Relaxed structures: P6/mmm TaB2(0001) on Fm-3m Yb(100)

5 cells of TaB2(0001) on 3 of Yb(100), with [1-100] along [001]; the film is strained by +4.1% and +0.2% in the plane and −1.3% along its normal. The learned potential PET-MAD placed the film on the substrate, for up to three pairs of terminations. DFT then relaxed up to 6 Å on each side of the interface, with the rest of the substrate held and the rest of the film rigid, and the same atoms of each slab alone.

The interface (40 B, 20 Ta and 15 Yb atoms), relaxed in r2SCAN+rVV10:
75
Lattice="3.7827 3.7827 0 -7.5654 3.7827 0 0 0 38.4" pbc="T T F"
Yb -3.783 3.774 6.672
Yb 0 3.774 6.672
Yb -3.783 7.557 6.672
Yb -1.894 1.887 9.482
Yb -5.676 5.67 9.482
Yb -1.894 5.67 9.482
Yb 0 0 12.338
Yb -3.783 3.783 12.338
Yb 0 3.783 12.338
Yb -1.892 1.895 14.882
Yb 1.891 1.896 15.09
Yb -1.89 5.677 15.09
Yb -0.527 0.539 17.842
Yb -3.259 3.26 17.842
Yb -0.001 3.791 17.803
B -2.52 1.275 19.704
B -1.266 2.526 19.704
B 1.782 3.262 19.744
B -1.785 4.321 19.744
B 0.523 2.016 19.754
B -4.814 3.56 19.83
B -6.537 4.023 19.83
B -3.546 4.815 19.833
B -0.526 5.567 19.753
B -4.022 6.551 19.834
Ta -0.753 0.761 21.442
Ta -3.033 3.039 21.441
Ta -0.002 3.792 21.422
Ta -5.299 5.307 21.477
Ta -2.269 6.059 21.476
B -2.523 1.272 23.027
B 0.499 2.032 23.034
B -1.263 2.529 23.027
B 1.759 3.288 23.033
B -4.788 3.541 23.042
B -6.564 4.043 23.042
B -1.762 4.295 23.033
B -3.531 4.795 23.044
B -0.502 5.551 23.034
B -4.037 6.571 23.044
Ta -0.758 0.766 24.657
Ta -3.028 3.035 24.657
Ta -0.002 3.792 24.657
Ta -5.297 5.305 24.657
Ta -2.271 6.061 24.657
B -2.523 1.272 26.29
B 0.503 2.028 26.29
B -1.263 2.529 26.291
B 1.763 3.285 26.291
B -4.792 3.541 26.29
B -6.559 4.042 26.291
B -1.766 4.298 26.29
B -3.533 4.799 26.291
B -0.507 5.555 26.291
B -4.036 6.568 26.29
Ta -0.759 0.764 27.913
Ta -3.029 3.034 27.913
Ta -0.002 3.79 27.913
Ta -5.298 5.303 27.913
Ta -2.272 6.06 27.913
B -2.525 1.27 29.586
B 0.502 2.026 29.586
B -1.263 2.528 29.586
B 1.763 3.284 29.586
B -4.794 3.539 29.586
B -6.559 4.041 29.586
B -1.768 4.296 29.586
B -3.533 4.798 29.586
B -0.507 5.554 29.586
B -4.037 6.566 29.586
Ta -0.758 0.763 31.121
Ta -3.028 3.033 31.121
Ta -0.001 3.789 31.121
Ta -5.297 5.302 31.121
Ta -2.271 6.059 31.121

The strained slab of P6/mmm TaB2(0001) alone (40 B and 20 Ta atoms), relaxed in r2SCAN+rVV10:
60
Lattice="3.7827 3.7827 0 -7.5654 3.7827 0 0 0 25.6" pbc="T T F"
B -2.521 1.279 7.14
B 0.504 2.036 7.14
B -1.266 2.538 7.14
B 1.76 3.294 7.14
B -4.792 3.548 7.14
B -6.561 4.051 7.14
B -1.766 4.306 7.14
B -3.536 4.807 7.14
B -0.509 5.564 7.14
B -4.034 6.576 7.14
Ta -0.759 0.774 8.777
Ta -3.028 3.043 8.777
Ta -0.002 3.8 8.777
Ta -5.298 5.313 8.777
Ta -2.272 6.069 8.777
B -2.52 1.278 10.359
B 0.506 2.034 10.359
B -1.267 2.54 10.359
B 1.759 3.296 10.359
B -4.79 3.547 10.358
B -6.563 4.053 10.359
B -1.764 4.304 10.358
B -3.537 4.809 10.358
B -0.511 5.566 10.359
B -4.033 6.573 10.358
Ta -0.759 0.774 11.982
Ta -3.029 3.043 11.982
Ta -0.002 3.8 11.982
Ta -5.298 5.313 11.982
Ta -2.272 6.07 11.982
B -2.523 1.28 13.614
B 0.503 2.037 13.614
B -1.264 2.537 13.615
B 1.762 3.294 13.615
B -4.793 3.55 13.614
B -6.56 4.05 13.615
B -1.767 4.306 13.614
B -3.534 4.807 13.615
B -0.507 5.563 13.615
B -4.037 6.576 13.614
Ta -0.76 0.772 15.237
Ta -3.029 3.042 15.237
Ta -0.003 3.799 15.237
Ta -5.299 5.312 15.237
Ta -2.273 6.068 15.237
B -2.525 1.278 16.91
B 0.501 2.035 16.91
B -1.264 2.536 16.91
B 1.762 3.293 16.91
B -4.795 3.548 16.91
B -6.56 4.049 16.91
B -1.769 4.304 16.91
B -3.534 4.806 16.91
B -0.508 5.562 16.91
B -4.038 6.574 16.91
Ta -0.759 0.772 18.445
Ta -3.028 3.041 18.445
Ta -0.002 3.798 18.445
Ta -5.298 5.311 18.445
Ta -2.272 6.067 18.445

The interface (40 B, 20 Ta and 15 Yb atoms), relaxed in r2SCAN+rVV10:
75
Lattice="3.7827 3.7827 0 -7.5654 3.7827 0 0 0 40.32" pbc="T T F"
Yb -3.783 3.774 7.37
Yb 0 3.774 7.37
Yb -3.783 7.557 7.37
Yb -1.894 1.887 10.18
Yb -5.676 5.67 10.18
Yb -1.894 5.67 10.18
Yb 0 0 13.035
Yb -3.783 3.783 13.035
Yb 0 3.783 13.035
Yb -1.895 1.892 15.691
Yb 1.89 1.891 15.691
Yb -1.89 5.671 15.689
Yb -3.811 3.759 18.446
Yb -3.798 7.533 18.444
Yb 0.041 3.834 18.453
Ta -3.985 2.043 21.197
Ta -0.971 2.781 21.213
Ta 2.07 3.551 21.198
Ta -6.229 4.34 21.212
Ta -3.2 5.096 21.213
B -0.445 1.039 22.704
B -2.219 1.533 22.703
B 0.81 2.298 22.706
B -2.72 3.315 22.702
B -4.472 3.811 22.702
B 0.305 4.066 22.698
B -1.454 4.563 22.703
B -4.978 5.589 22.707
B -1.952 6.346 22.706
B -3.722 6.844 22.703
Ta -3.975 2.047 24.35
Ta -0.951 2.802 24.348
Ta -6.242 4.32 24.35
Ta -3.221 5.079 24.35
Ta 2.074 3.562 24.351
B -0.445 1.042 25.974
B -2.212 1.543 25.975
B 0.815 2.299 25.975
B -2.714 3.312 25.974
B -4.481 3.812 25.975
B 0.312 4.068 25.974
B -1.455 4.569 25.975
B -4.984 5.582 25.974
B -1.958 6.338 25.974
B -3.725 6.839 25.975
Ta -3.976 2.049 27.608
Ta -0.95 2.806 27.608
Ta 2.076 3.562 27.608
Ta -6.246 4.319 27.608
Ta -3.22 5.075 27.608
B -0.444 1.042 29.222
B -2.212 1.542 29.221
B 0.814 2.299 29.221
B -2.713 3.311 29.222
B -4.481 3.812 29.221
B 0.313 4.068 29.222
B -1.455 4.568 29.221
B -4.983 5.581 29.222
B -1.957 6.338 29.222
B -3.725 6.838 29.221
Ta -3.976 2.045 30.833
Ta -0.95 2.802 30.833
Ta 2.076 3.558 30.833
Ta -6.246 4.315 30.833
Ta -3.22 5.072 30.833
B -0.44 1.042 32.433
B -2.214 1.539 32.431
B 0.812 2.296 32.431
B -2.71 3.312 32.433
B -4.483 3.809 32.431
B 0.316 4.068 32.433
B -1.457 4.565 32.431
B -4.979 5.581 32.433
B -1.953 6.338 32.433
B -3.727 6.835 32.431

The strained slab of P6/mmm TaB2(0001) alone (40 B and 20 Ta atoms), relaxed in r2SCAN+rVV10:
60
Lattice="3.7827 3.7827 0 -7.5654 3.7827 0 0 0 25.6" pbc="T T F"
Ta -3.978 2.044 7.24
Ta -0.952 2.801 7.241
Ta 2.074 3.557 7.24
Ta -6.248 4.314 7.24
Ta -3.222 5.07 7.24
B -0.445 1.037 8.707
B -2.216 1.538 8.707
B 0.81 2.295 8.707
B -2.714 3.307 8.707
B -4.485 3.808 8.707
B 0.312 4.063 8.707
B -1.459 4.565 8.707
B -4.984 5.576 8.707
B -1.958 6.333 8.707
B -3.729 6.834 8.707
Ta -3.978 2.044 10.362
Ta -0.952 2.801 10.362
Ta 2.074 3.557 10.362
Ta -6.248 4.314 10.362
Ta -3.222 5.07 10.362
B -0.447 1.037 11.985
B -2.213 1.538 11.985
B 0.813 2.295 11.985
B -2.716 3.307 11.985
B -4.483 3.808 11.985
B 0.31 4.064 11.985
B -1.457 4.564 11.985
B -4.986 5.577 11.985
B -1.96 6.333 11.985
B -3.727 6.834 11.985
Ta -3.978 2.044 13.618
Ta -0.952 2.801 13.618
Ta 2.074 3.557 13.618
Ta -6.248 4.314 13.618
Ta -3.222 5.07 13.618
B -0.446 1.037 15.232
B -2.214 1.537 15.232
B 0.812 2.294 15.232
B -2.715 3.307 15.232
B -4.483 3.807 15.232
B 0.311 4.063 15.232
B -1.457 4.563 15.232
B -4.985 5.576 15.232
B -1.959 6.333 15.232
B -3.727 6.833 15.232
Ta -3.978 2.041 16.844
Ta -0.952 2.797 16.844
Ta 2.074 3.554 16.844
Ta -6.248 4.31 16.844
Ta -3.221 5.067 16.844
B -0.442 1.037 18.444
B -2.216 1.534 18.442
B 0.81 2.291 18.442
B -2.712 3.307 18.444
B -4.485 3.804 18.442
B 0.314 4.063 18.444
B -1.459 4.56 18.442
B -4.981 5.576 18.444
B -1.955 6.333 18.444
B -3.729 6.83 18.442
